Relaxed structures from a DFT study of F on O's site in amorphous In-Ga-Zn oxide (In:Ga:Zn = 2:1:3)

They can include metastable forms and reference structures, such as a clean host or a free molecule. Learned potentials proposed many of the starting structures, and made any amorphous part.

A periodic cell (FGa12In24O89Zn36, charge +1), relaxed in r2SCAN:
162
Lattice="12.6289 0 0 0 12.6289 0 0 0 12.6289" pbc="T T T"
O 4.606 1.005 0.109
O 8.32 2.67 0.072
Zn 4.301 5.494 0.42
O 10.271 4.897 0.497
Zn 11.845 11.982 0.55
F 0.415 3.668 0.649
O 5.582 4.113 0.665
O 0.225 6.983 0.706
O 7.579 7.278 0.812
O 8.693 10.366 0.781
O 0.703 0.673 0.896
Zn 11.812 8.734 1.093
In 6.66 11.289 1.114
Zn 9.026 1.334 1.192
Zn 8.827 5.904 1.565
In 1.465 5.705 1.842
O 1.932 10.222 1.794
Zn 1.498 2.308 1.889
Zn 4.516 1.014 1.998
In 11.278 3.754 1.965
Zn 1.706 12.119 2.085
O 4.827 6.184 2.205
In 5.955 7.897 2.208
O 6.156 2.123 2.313
O 10.956 11.778 2.293
O 8.144 12.593 2.303
Ga 6.101 4.032 2.436
Ga 9.275 11.087 2.42
O 6.762 9.776 2.63
O 9.956 2.302 2.719
O 5.456 12.073 2.739
O 2.81 1.142 2.816
O 2.39 4.026 2.81
O 7.795 4.681 2.862
O 12.401 5.159 3.029
O 9.691 6.765 3.022
O 11.777 8.863 2.987
O 12.616 2.472 3.111
Ga 2.452 8.992 3.091
O 2.208 7.133 3.221
O 4.275 9.026 3.174
Zn 11.576 6.874 3.328
In 11.478 0.783 3.476
O 0.593 12.158 3.707
Ga 4.981 10.623 3.796
In 6.764 0.784 3.874
Zn 8.921 3.39 4.005
O 5.02 4.118 4.005
O 9.142 10.271 4.034
Zn 3.76 2.652 4.098
In 3.88 5.941 4.076
O 6.711 7.53 4.108
Zn 12.579 10.363 4.143
Ga 7.615 9.184 4.343
In 0.953 3.918 4.468
In 8.32 6.205 4.53
Zn 10.515 8.693 4.639
O 3.482 11.392 4.608
O 1.566 9.357 4.693
In 2.154 0.388 4.808
O 4.973 1.387 5.093
O 7.572 2.453 5.066
O 6.127 10.049 5.236
O 9.671 4.662 5.327
O 11.952 6.932 5.266
O 10.889 0.483 5.429
O 2.223 2.405 5.366
O 8.862 8.102 5.444
O 2.18 5.475 5.479
O 7.842 12.402 5.466
In 1.325 7.473 5.642
Zn 6.028 3.658 5.665
O 11.456 10.026 5.732
Zn 9.929 11.351 5.713
O 12.18 3.387 5.927
O 7.159 5.185 5.987
O 4.666 6.421 5.992
Zn 11.382 5.242 6.065
Zn 5.152 8.437 6.094
In 2.698 10.558 6.367
Ga 8.078 1.318 6.46
O 1.354 12.139 6.536
Ga 11.332 1.873 6.59
O 3.338 8.652 6.654
Zn 8.678 4.504 7.042
In 6.824 11.146 6.984
Zn 6.431 6.509 7.131
In 4.689 1.194 7.157
O 9.589 2.06 7.178
Zn 1.526 2.5 7.234
O 8.919 10.528 7.179
O 4.962 3.465 7.345
In 3.528 5.196 7.314
O 4.676 11.552 7.332
O 6.677 8.478 7.446
Zn 8.773 8.482 7.358
Zn 11.914 9.201 7.451
O 0.832 7.939 7.639
O 6.774 0.846 7.741
O 8.702 6.43 7.933
O 11.597 5.449 7.995
O 12.502 1.655 8.056
O 2.927 1.4 8.216
O 1.887 4.182 8.189
In 0.647 12.172 8.543
O 10.496 8.332 8.646
Zn 2.681 8.538 8.552
O 2.282 10.632 8.649
O 8.091 3.735 8.68
Ga 10.349 6.5 8.787
O 11.876 10.63 8.819
O 5.794 5.907 8.854
In 0.783 6.067 8.883
O 2.87 6.615 8.938
Ga 4.058 11.02 9.027
Zn 9.287 10.97 9.004
Zn 9.063 2.165 9.052
O 7.11 10.892 9.111
In 6.066 3.817 9.317
Zn 6.423 9.027 9.33
Zn 3.057 2.817 9.496
Zn 7.717 6.252 9.605
O 4.493 9.296 9.606
O 9.25 0.298 9.725
Zn 12.486 3.022 9.717
In 6.801 0.135 9.954
O 4.689 12.314 10.134
Zn 4.276 6.078 10.154
O 4.168 4.103 10.336
O 6.459 2.099 10.401
O 10.593 2.674 10.369
O 12.467 0.193 10.464
O 9.927 5.838 10.476
O 0.134 7.525 10.471
In 11.55 9.328 10.48
O 0.183 4.827 10.587
O 7.4 7.958 10.636
Ga 10.78 0.836 10.719
O 1.56 2.434 10.755
O 9.612 10.236 10.771
O 7.303 4.922 11.022
In 9.166 4.022 11.386
Zn 1.746 4.123 11.572
Zn 4.463 8.914 11.575
Zn 1.311 0.761 11.654
In 11.539 6.184 11.799
O 4.822 6.985 11.797
Zn 1.581 7.245 11.829
O 2.551 8.828 11.827
Zn 8.985 11.704 11.884
O 2.439 11.794 11.925
Ga 4.268 12.048 11.898
Zn 6.65 6.426 11.972
In 8.691 8.687 12.095
O 7.215 12.491 12.066
O 10.643 8.103 12.261
O 12.472 10.232 12.418
O 10.337 0.394 12.468
In 6.28 2.299 12.46
O 2.438 5.565 12.574
Ga 1.712 10.224 12.555
O 5.065 10.5 12.578

A periodic cell (FGa12In24O89Zn36, charge +1), relaxed in HSE06:
162
Lattice="12.6289 0 0 0 12.6289 0 0 0 12.6289" pbc="T T T"
O 4.635 0.998 0.112
O 8.294 2.657 0.057
Zn 4.301 5.523 0.44
O 10.268 4.89 0.501
F 0.391 3.64 0.637
Zn 11.838 11.988 0.556
O 5.55 4.105 0.687
O 0.206 6.958 0.704
O 7.576 7.289 0.813
O 8.696 10.363 0.786
O 0.713 0.655 0.89
Zn 11.818 8.729 1.084
In 6.659 11.283 1.117
Zn 9.014 1.342 1.194
Zn 8.813 5.906 1.574
In 1.454 5.699 1.847
O 1.932 10.212 1.799
Zn 1.495 2.291 1.9
Zn 4.529 1.004 1.997
In 11.28 3.744 1.959
Zn 1.708 12.112 2.093
O 4.841 6.204 2.224
In 5.975 7.901 2.232
O 6.144 2.128 2.346
O 10.933 11.807 2.29
O 8.127 12.596 2.299
Ga 6.088 4.028 2.449
Ga 9.261 11.101 2.422
O 6.782 9.771 2.624
O 9.954 2.321 2.715
O 5.468 12.068 2.749
O 2.819 1.131 2.822
O 2.36 4.019 2.804
O 7.773 4.692 2.87
O 12.393 5.142 3.017
O 9.675 6.765 3.03
O 11.771 8.852 2.982
O 12.603 2.457 3.103
Ga 2.47 8.982 3.086
O 2.229 7.124 3.192
O 4.287 9.044 3.172
Zn 11.561 6.856 3.322
In 11.472 0.781 3.478
O 0.583 12.149 3.707
Ga 4.975 10.636 3.81
In 6.757 0.791 3.883
Zn 8.907 3.407 4.005
O 4.991 4.121 4.005
O 9.144 10.292 4.036
Zn 3.757 2.634 4.115
In 3.872 5.94 4.075
O 6.71 7.555 4.132
Zn 12.6 10.339 4.152
Ga 7.619 9.208 4.347
In 0.944 3.903 4.456
In 8.315 6.226 4.537
Zn 10.513 8.705 4.621
O 3.477 11.402 4.62
O 1.587 9.326 4.689
In 2.132 0.375 4.805
O 4.979 1.388 5.105
O 7.567 2.464 5.073
O 6.136 10.074 5.236
O 9.655 4.682 5.328
O 11.953 6.922 5.25
O 10.901 0.481 5.422
O 2.199 2.384 5.352
O 8.865 8.118 5.433
O 2.163 5.477 5.458
O 7.818 12.424 5.469
In 1.304 7.461 5.631
Zn 6.024 3.679 5.658
O 11.467 10.012 5.736
Zn 9.951 11.341 5.726
O 12.16 3.386 5.894
O 7.147 5.212 5.974
O 4.636 6.418 5.993
Zn 11.374 5.239 6.064
Zn 5.173 8.444 6.079
In 2.724 10.574 6.382
Ga 8.07 1.333 6.462
O 1.366 12.132 6.541
Ga 11.337 1.871 6.581
O 3.374 8.689 6.658
Zn 8.657 4.535 7.039
In 6.828 11.173 6.98
Zn 6.4 6.499 7.142
In 4.709 1.202 7.155
O 9.599 2.031 7.174
Zn 1.548 2.478 7.236
O 8.91 10.54 7.182
O 4.956 3.49 7.338
In 3.502 5.184 7.291
Zn 8.77 8.478 7.348
O 4.693 11.565 7.338
O 6.681 8.463 7.444
Zn 11.93 9.188 7.461
O 0.856 7.922 7.623
O 6.774 0.859 7.746
O 8.723 6.427 7.939
O 12.513 1.648 8.034
O 11.617 5.474 7.989
O 2.965 1.412 8.206
O 1.886 4.178 8.175
Zn 2.71 8.526 8.53
In 0.646 12.155 8.536
O 10.502 8.331 8.646
O 2.3 10.65 8.643
O 8.069 3.716 8.651
Ga 10.364 6.503 8.79
O 11.928 10.602 8.84
O 5.833 5.907 8.881
In 0.793 6.066 8.884
O 2.877 6.596 8.923
Zn 9.076 2.171 9.04
Ga 4.072 11.022 9.026
Zn 9.24 10.976 9.019
O 7.098 10.908 9.1
In 6.072 3.816 9.306
Zn 6.427 9.027 9.323
Zn 3.06 2.821 9.5
Zn 7.74 6.245 9.613
O 4.5 9.301 9.613
O 9.246 0.299 9.73
Zn 12.491 3.008 9.728
In 6.79 0.138 9.968
Zn 4.289 6.063 10.142
O 4.694 12.302 10.145
O 4.194 4.095 10.323
O 12.466 0.222 10.435
O 6.442 2.099 10.398
O 10.584 2.673 10.374
O 9.944 5.817 10.469
O 0.126 7.52 10.471
In 11.543 9.318 10.478
O 0.183 4.834 10.581
O 7.42 7.968 10.642
Ga 10.772 0.834 10.715
O 1.569 2.438 10.759
O 9.618 10.227 10.771
O 7.328 4.923 11.041
In 9.172 4.02 11.411
Zn 1.309 0.751 11.646
Zn 1.721 4.127 11.585
Zn 4.446 8.914 11.579
In 11.532 6.183 11.791
O 4.821 6.979 11.791
Zn 1.566 7.245 11.842
O 2.539 8.823 11.848
Zn 8.987 11.696 11.888
O 2.451 11.791 11.935
Ga 4.279 12.044 11.905
Zn 6.658 6.454 11.953
In 8.697 8.693 12.105
O 7.21 12.446 12.053
O 10.638 8.098 12.251
In 6.254 2.34 12.438
O 12.476 10.232 12.42
O 10.335 0.392 12.457
O 2.43 5.561 12.594
Ga 1.713 10.229 12.561
O 5.063 10.499 12.592

A periodic cell (Ga12In24O90Zn36), relaxed in r2SCAN:
162
Lattice="12.6289 0 0 0 12.6289 0 0 0 12.6289" pbc="T T T"
O 4.61 1.017 0.092
O 8.325 2.67 0.082
Zn 4.292 5.504 0.427
O 10.28 4.899 0.508
Zn 11.805 11.923 0.542
O 5.614 4.142 0.652
O 0.213 6.96 0.726
O 0.605 3.706 0.836
O 7.583 7.273 0.82
O 8.687 10.368 0.783
O 0.665 0.559 0.882
Zn 11.821 8.708 1.098
In 6.653 11.293 1.11
Zn 9.046 1.344 1.202
Zn 8.874 5.915 1.571
Zn 1.411 2.226 1.795
In 1.428 5.587 1.825
O 1.94 10.189 1.778
In 11.411 3.711 1.91
Zn 4.505 1.047 1.986
Zn 1.71 12.077 2.097
O 4.836 6.181 2.207
In 5.943 7.894 2.224
O 6.165 2.129 2.283
O 10.945 11.768 2.303
O 8.142 12.602 2.304
Ga 6.137 4.046 2.425
Ga 9.262 11.089 2.425
O 6.753 9.78 2.623
O 10.027 2.313 2.693
O 5.439 12.089 2.719
O 2.779 1.196 2.768
O 7.836 4.688 2.856
O 9.688 6.831 3.03
O 11.79 8.86 2.989
O 2.542 4.215 3.091
O 12.379 5.135 3.125
Ga 2.437 8.943 3.075
O 0.072 2.413 3.227
O 2.165 7.107 3.191
O 4.262 9.033 3.179
Zn 11.591 6.866 3.324
In 11.491 0.767 3.484
O 0.601 12.129 3.71
Ga 4.96 10.641 3.78
In 6.754 0.802 3.864
Zn 8.977 3.398 3.98
O 5.109 4.114 4.005
In 3.788 5.846 4.039
O 9.14 10.276 4.04
Zn 3.762 2.702 4.09
O 6.695 7.554 4.132
Zn 12.581 10.341 4.144
Ga 7.613 9.201 4.346
In 0.954 3.916 4.538
In 8.317 6.221 4.52
O 3.469 11.43 4.586
Zn 10.528 8.661 4.663
O 1.58 9.352 4.691
In 2.137 0.427 4.788
O 7.611 2.46 5.048
O 4.969 1.399 5.07
O 6.111 10.068 5.219
O 9.677 4.681 5.32
O 11.908 6.993 5.29
O 10.891 0.472 5.435
O 2.259 2.41 5.424
O 8.85 8.114 5.45
O 7.823 12.403 5.454
O 2.097 5.511 5.603
Zn 6.066 3.674 5.661
In 1.303 7.492 5.665
O 11.46 10.025 5.739
Zn 9.932 11.341 5.713
O 4.632 6.394 5.949
O 12.157 3.398 5.976
O 7.169 5.218 5.989
Zn 5.144 8.401 6
Zn 11.383 5.268 6.064
Ga 8.082 1.316 6.449
In 2.709 10.579 6.351
O 1.369 12.165 6.534
Ga 11.333 1.864 6.6
O 3.362 8.679 6.655
Zn 8.691 4.541 7.03
In 6.809 11.147 6.972
In 4.681 1.222 7.141
Zn 6.386 6.517 7.119
O 9.594 2.014 7.198
O 8.91 10.527 7.174
Zn 1.554 2.473 7.286
O 4.976 3.478 7.322
In 3.508 5.196 7.315
O 4.666 11.572 7.321
O 6.655 8.483 7.421
Zn 8.752 8.477 7.362
Zn 11.914 9.197 7.459
O 6.768 0.855 7.727
O 0.843 7.958 7.67
O 8.714 6.446 7.94
O 11.611 5.478 7.995
O 12.506 1.637 8.065
O 1.895 4.163 8.246
O 2.962 1.416 8.267
Zn 2.707 8.537 8.547
In 0.64 12.161 8.54
O 8.1 3.742 8.64
O 2.275 10.65 8.644
O 10.496 8.34 8.66
Ga 10.357 6.508 8.8
O 11.861 10.63 8.82
O 5.803 5.92 8.854
In 0.796 6.06 8.912
O 2.883 6.608 8.945
Ga 4.05 11.04 9.017
Zn 9.288 10.961 8.999
Zn 9.04 2.164 9.062
O 7.1 10.886 9.097
In 6.09 3.813 9.285
Zn 6.408 9.017 9.31
Zn 3.04 2.849 9.57
Zn 7.713 6.263 9.605
O 4.483 9.312 9.597
O 9.239 0.286 9.728
Zn 12.483 3.014 9.704
In 6.805 0.129 9.942
O 4.698 12.319 10.131
Zn 4.276 6.04 10.173
O 4.257 4.075 10.334
O 6.546 2.104 10.387
O 10.581 2.664 10.369
O 12.445 0.163 10.466
O 9.92 5.848 10.482
O 0.135 7.516 10.491
In 11.546 9.317 10.483
O 0.129 4.813 10.585
O 7.392 7.967 10.633
Ga 10.769 0.827 10.72
O 1.529 2.414 10.762
O 9.606 10.231 10.772
O 7.323 4.917 11.012
In 9.182 4.027 11.408
Zn 1.292 0.734 11.647
Zn 4.463 8.907 11.565
Zn 1.526 4.051 11.757
In 11.532 6.184 11.813
O 4.84 6.988 11.793
O 2.546 8.823 11.795
Zn 1.592 7.227 11.86
Zn 8.97 11.699 11.878
O 2.445 11.783 11.906
Ga 4.272 12.052 11.893
Zn 6.657 6.396 11.991
In 8.679 8.682 12.1
O 7.202 12.478 12.058
O 10.631 8.102 12.27
In 6.284 2.318 12.44
O 12.474 10.201 12.405
O 10.324 0.383 12.469
O 2.455 5.571 12.543
Ga 1.716 10.214 12.54
O 5.056 10.499 12.575

A periodic cell (FGa12In24O89Zn36, charge -1), relaxed in r2SCAN:
162
Lattice="12.6289 0 0 0 12.6289 0 0 0 12.6289" pbc="T T T"
O 2.329 5.594 0.004
O 4.746 0.88 0.114
O 8.335 2.679 0.057
O 10.186 4.996 0.447
F 2.624 2.927 0.548
Zn 4.167 5.467 0.487
Zn 11.819 11.929 0.506
O 5.736 4.299 0.624
O 0.167 7.013 0.734
O 8.681 10.363 0.729
O 7.517 7.239 0.799
O 0.69 0.534 0.88
Zn 11.757 8.735 1.087
In 6.635 11.308 1.075
Zn 9.142 1.385 1.175
In 11.585 3.596 1.454
Zn 8.888 5.965 1.573
Zn 1.388 2.203 1.825
O 1.951 10.193 1.755
In 1.404 5.762 1.925
Zn 4.479 1.035 1.963
Zn 1.742 12.074 2.113
O 8.158 0.009 2.236
O 6.162 2.156 2.194
O 4.672 6.32 2.184
In 5.875 7.958 2.197
O 10.911 11.764 2.239
Ga 6.201 4.034 2.417
Ga 9.232 11.083 2.371
O 6.822 9.76 2.545
O 10.172 2.354 2.648
O 5.482 12.114 2.742
O 2.834 1.174 2.843
O 7.871 4.709 2.853
O 12.345 5.011 2.999
O 11.762 8.796 2.977
O 2.493 4.321 3.092
O 9.623 6.916 3.059
Ga 2.433 9.024 3.113
O 4.25 9.17 3.22
Zn 11.515 6.731 3.327
O 2.134 7.2 3.306
In 11.476 0.764 3.423
O 0.397 2.142 3.507
O 0.535 12.028 3.645
In 6.838 0.848 3.794
Zn 9.145 3.449 3.93
O 5.098 4.131 3.927
Ga 4.859 10.791 3.87
O 9.111 10.295 3.999
Zn 3.776 2.669 4.064
In 3.791 5.857 4.064
O 6.6 7.585 4.127
Zn 12.508 10.288 4.115
Ga 7.558 9.235 4.297
In 0.957 3.931 4.545
In 8.231 6.236 4.516
Zn 10.432 8.643 4.542
O 3.397 11.625 4.628
O 1.553 9.42 4.716
In 1.853 0.576 4.751
O 7.729 2.491 4.945
O 5.156 1.567 5.083
O 11.934 6.913 5.242
O 6.092 10.147 5.19
O 9.657 4.75 5.328
O 10.905 0.459 5.394
O 8.776 8.136 5.42
O 7.854 12.438 5.412
O 2.373 2.479 5.498
Zn 6.049 3.583 5.6
O 2.082 5.522 5.626
In 1.292 7.51 5.628
O 11.387 9.959 5.696
Zn 9.917 11.341 5.674
O 12.153 3.402 5.974
O 7.091 5.184 5.953
O 4.588 6.429 5.96
Zn 5.129 8.441 5.965
Zn 11.379 5.251 6.096
In 2.633 10.672 6.322
Ga 8.089 1.363 6.396
O 1.252 12.233 6.518
Ga 11.342 1.845 6.565
O 3.358 8.779 6.62
In 6.804 11.231 6.932
Zn 8.63 4.556 7.007
In 4.647 1.25 7.096
Zn 6.345 6.508 7.097
O 8.883 10.547 7.14
O 9.611 2.019 7.156
Zn 1.537 2.488 7.309
O 4.945 3.493 7.324
In 3.483 5.19 7.32
Zn 8.705 8.497 7.33
O 4.65 11.625 7.292
O 6.614 8.479 7.382
Zn 11.877 9.187 7.421
O 0.828 7.964 7.64
O 6.771 0.884 7.676
O 8.625 6.443 7.944
O 11.584 5.472 8.028
O 12.478 1.65 8.062
O 2.952 1.41 8.265
O 1.854 4.18 8.27
Zn 2.71 8.55 8.486
In 0.59 12.182 8.54
O 8.041 3.682 8.57
O 10.453 8.336 8.602
O 2.243 10.699 8.593
O 5.742 5.913 8.829
Ga 10.286 6.51 8.766
O 11.829 10.626 8.783
In 0.773 6.085 8.922
O 2.86 6.629 8.94
Zn 9.055 2.168 9.009
O 7.078 10.934 9.044
Zn 9.271 10.979 8.962
Ga 4.02 11.066 8.974
Zn 6.368 9.085 9.246
In 6.057 3.819 9.273
Zn 3.029 2.831 9.562
Zn 7.6 6.368 9.644
O 4.438 9.334 9.572
O 9.245 0.307 9.691
Zn 12.463 3.085 9.703
In 6.791 0.159 9.918
O 4.686 12.314 10.11
Zn 4.256 6.055 10.168
O 10.573 2.687 10.332
O 6.455 2.114 10.396
O 4.195 4.086 10.357
O 12.43 0.129 10.48
O 9.901 5.868 10.451
O 0.098 7.543 10.479
In 11.501 9.332 10.458
O 7.332 8.063 10.567
Ga 10.77 0.848 10.691
O 1.455 2.399 10.687
O 0.18 4.84 10.677
O 9.578 10.228 10.72
O 7.31 4.901 10.928
In 9.171 4.051 11.37
Zn 4.489 8.826 11.537
Zn 1.3 0.749 11.643
Zn 1.677 4 11.739
In 11.491 6.22 11.8
O 4.842 6.904 11.81
O 2.561 8.8 11.805
Zn 8.987 11.686 11.846
Zn 1.537 7.247 11.857
O 2.447 11.773 11.879
Ga 4.279 11.985 11.86
O 7.225 12.451 12.003
In 8.594 8.654 12.071
Zn 6.567 6.051 12.228
O 10.573 8.13 12.251
O 10.329 0.386 12.432
O 12.472 10.191 12.384
In 6.299 2.305 12.459
Ga 1.716 10.205 12.519
O 5.07 10.437 12.547

A periodic cell (FGa12In24O89Zn36, charge -1), relaxed in HSE06:
162
Lattice="12.6289 0 0 0 12.6289 0 0 0 12.6289" pbc="T T T"
O 8.321 2.667 0.049
O 2.311 5.593 0.029
O 4.771 0.884 0.107
O 10.179 4.997 0.445
Zn 4.157 5.492 0.5
Zn 11.816 11.938 0.511
F 2.636 2.932 0.554
O 5.724 4.301 0.633
O 0.143 6.999 0.734
O 8.693 10.356 0.738
O 7.504 7.242 0.795
O 0.699 0.525 0.872
Zn 11.76 8.735 1.081
In 6.641 11.294 1.08
Zn 9.138 1.385 1.176
In 11.581 3.601 1.455
Zn 8.864 5.961 1.572
Zn 1.405 2.183 1.821
O 1.952 10.186 1.77
In 1.385 5.77 1.933
Zn 4.496 1.024 1.956
Zn 1.732 12.068 2.121
O 8.145 0.009 2.234
O 6.158 2.161 2.212
O 4.685 6.326 2.205
In 5.889 7.952 2.23
O 10.895 11.806 2.235
Ga 6.182 4.033 2.425
Ga 9.232 11.098 2.373
O 6.844 9.743 2.537
O 10.171 2.366 2.647
O 5.497 12.106 2.747
O 2.851 1.161 2.849
O 7.841 4.723 2.861
O 12.337 5.011 2.995
O 11.751 8.797 2.976
O 2.467 4.337 3.091
O 9.596 6.912 3.054
Ga 2.451 9.023 3.125
O 4.263 9.183 3.226
Zn 11.482 6.721 3.313
O 2.14 7.201 3.295
In 11.474 0.775 3.427
O 0.396 2.131 3.488
O 0.528 12.026 3.651
In 6.834 0.854 3.799
Zn 9.124 3.466 3.928
O 5.069 4.12 3.926
Ga 4.86 10.804 3.881
O 9.121 10.318 4.001
Zn 3.779 2.637 4.09
In 3.765 5.838 4.058
Zn 12.527 10.274 4.129
O 6.583 7.621 4.171
Ga 7.571 9.266 4.298
In 0.944 3.909 4.529
In 8.222 6.26 4.519
Zn 10.449 8.65 4.558
O 3.388 11.617 4.629
In 1.85 0.558 4.747
O 1.569 9.392 4.731
O 7.715 2.502 4.951
O 5.156 1.549 5.098
O 11.9 6.922 5.226
O 6.115 10.186 5.183
O 9.634 4.773 5.322
O 10.92 0.459 5.388
O 8.78 8.152 5.403
O 7.843 12.464 5.413
O 2.343 2.461 5.483
Zn 6.043 3.609 5.597
O 2.04 5.513 5.613
In 1.247 7.484 5.6
O 11.403 9.959 5.711
Zn 9.933 11.338 5.686
O 12.118 3.403 5.929
O 7.076 5.219 5.938
Zn 5.169 8.436 5.91
O 4.541 6.405 5.954
Zn 11.362 5.25 6.092
In 2.653 10.678 6.332
Ga 8.083 1.381 6.399
O 1.274 12.232 6.521
Ga 11.347 1.846 6.557
O 3.438 8.831 6.625
In 6.809 11.261 6.927
Zn 8.605 4.597 7.003
In 4.675 1.258 7.11
Zn 6.291 6.497 7.105
O 8.872 10.555 7.142
O 9.621 1.988 7.155
Zn 1.568 2.454 7.317
O 4.937 3.513 7.311
In 3.441 5.164 7.29
Zn 8.696 8.488 7.317
O 4.673 11.647 7.299
O 6.619 8.456 7.376
Zn 11.902 9.178 7.437
O 0.864 7.947 7.611
O 6.777 0.893 7.682
O 8.654 6.443 7.95
O 12.493 1.645 8.038
O 11.608 5.5 8.017
O 2.997 1.428 8.272
O 1.842 4.169 8.265
Zn 2.763 8.522 8.444
O 8.012 3.652 8.523
In 0.597 12.167 8.53
O 10.466 8.338 8.605
O 2.264 10.722 8.582
Ga 10.307 6.517 8.771
O 11.892 10.597 8.806
O 5.786 5.911 8.855
In 0.783 6.087 8.925
O 2.869 6.6 8.918
Zn 9.059 2.169 8.999
O 7.065 10.945 9.033
Zn 9.213 10.978 8.978
Ga 4.037 11.064 8.967
Zn 6.37 9.077 9.234
In 6.068 3.814 9.264
Zn 3.02 2.845 9.586
Zn 7.624 6.367 9.649
O 4.444 9.334 9.577
O 9.239 0.304 9.696
Zn 12.467 3.081 9.702
In 6.781 0.154 9.938
O 4.693 12.296 10.12
Zn 4.271 6.034 10.15
O 10.562 2.685 10.329
O 4.237 4.073 10.337
O 12.431 0.155 10.447
O 6.465 2.11 10.399
O 9.919 5.847 10.441
O 0.093 7.54 10.476
In 11.498 9.326 10.457
O 7.352 8.071 10.57
Ga 10.763 0.845 10.68
O 1.452 2.41 10.703
O 0.169 4.85 10.674
O 9.587 10.221 10.719
O 7.339 4.894 10.938
In 9.182 4.046 11.391
Zn 4.471 8.828 11.541
Zn 1.298 0.735 11.629
Zn 1.584 3.99 11.81
In 11.48 6.223 11.795
O 4.83 6.897 11.802
O 2.551 8.795 11.837
Zn 1.52 7.247 11.869
Zn 8.994 11.675 11.851
O 2.462 11.77 11.897
Ga 4.293 11.983 11.869
O 7.221 12.398 11.993
In 8.595 8.656 12.078
Zn 6.556 6.056 12.212
O 10.567 8.128 12.24
O 10.33 0.384 12.417
In 6.284 2.343 12.447
O 12.477 10.195 12.39
Ga 1.719 10.21 12.534
O 5.068 10.438 12.565
